Relaxed structures from a DFT study of CH adsorbed on Mo(111)

They can include metastable forms and reference structures, such as a clean host or a free molecule. Learned potentials proposed many of the starting structures, and made any amorphous part.

A slab (CHMo84), relaxed in rev-vdW-DF2 with the first 42 atoms held:
86
Lattice="11.7814 0 0 -5.8907 10.203 0 0 0 25" pbc="T T F"
Mo 9.257 0.486 6
Mo 1.683 1.943 6
Mo 5.891 3.401 6
Mo -1.683 4.859 6
Mo 2.525 6.316 6
Mo 6.732 7.774 6
Mo -0.841 9.231 6
Mo 6.732 0.972 6.909
Mo -0.841 2.429 6.909
Mo 3.366 3.887 6.909
Mo 7.574 5.344 6.909
Mo 0 6.802 6.909
Mo 4.208 8.26 6.909
Mo -3.366 9.717 6.909
Mo 0 0 7.818
Mo 4.208 1.458 7.818
Mo 8.415 2.915 7.818
Mo 0.842 4.373 7.818
Mo 5.049 5.83 7.818
Mo -2.525 7.288 7.818
Mo 1.683 8.745 7.818
Mo 9.257 0.486 8.727
Mo 1.683 1.943 8.727
Mo 5.891 3.401 8.727
Mo -1.683 4.859 8.727
Mo 2.525 6.316 8.727
Mo 6.732 7.774 8.727
Mo -0.841 9.231 8.727
Mo 6.732 0.972 9.636
Mo -0.841 2.429 9.636
Mo 3.366 3.887 9.636
Mo 7.574 5.344 9.636
Mo 0 6.802 9.636
Mo 4.208 8.26 9.636
Mo -3.366 9.717 9.636
Mo 0 0 10.545
Mo 4.208 1.458 10.545
Mo 8.415 2.915 10.545
Mo 0.842 4.373 10.545
Mo 5.049 5.83 10.545
Mo -2.525 7.288 10.545
Mo 1.683 8.745 10.545
Mo 9.252 0.494 11.473
Mo 1.677 1.944 11.461
Mo 5.893 3.404 11.466
Mo -1.69 4.854 11.462
Mo 2.537 6.314 11.466
Mo 6.728 7.769 11.466
Mo -0.836 9.234 11.455
Mo 6.733 0.974 12.404
Mo -0.85 2.422 12.406
Mo 3.368 3.878 12.403
Mo 7.574 5.341 12.393
Mo 0.004 6.793 12.389
Mo 4.203 8.254 12.403
Mo -3.377 9.71 12.386
Mo 11.764 0.001 13.289
Mo 4.191 1.443 13.283
Mo 8.39 2.934 13.32
Mo 0.839 4.371 13.282
Mo 5.071 5.811 13.317
Mo -2.509 7.306 13.271
Mo 1.683 8.741 13.285
Mo 9.251 0.477 14.31
Mo 1.648 1.938 14.281
Mo 5.839 3.349 14.34
Mo -1.661 4.83 14.275
Mo 2.524 6.309 14.29
Mo 6.692 7.787 14.284
Mo -0.841 9.224 14.261
Mo 6.718 0.915 15.026
Mo -0.856 2.413 15.043
Mo 3.309 3.861 15.025
Mo 7.693 5.482 15.038
Mo 0.004 6.79 15.007
Mo 4.182 8.252 15.038
Mo -3.384 9.714 15.002
Mo 11.77 0.002 15.746
Mo 4.16 1.409 15.735
Mo 8.338 2.934 15.77
Mo 0.84 4.386 15.75
Mo 5.071 5.756 15.77
Mo -2.477 7.343 15.755
Mo 1.679 8.732 15.752
C 6.551 4.176 16.24
H 6.319 3.877 17.282
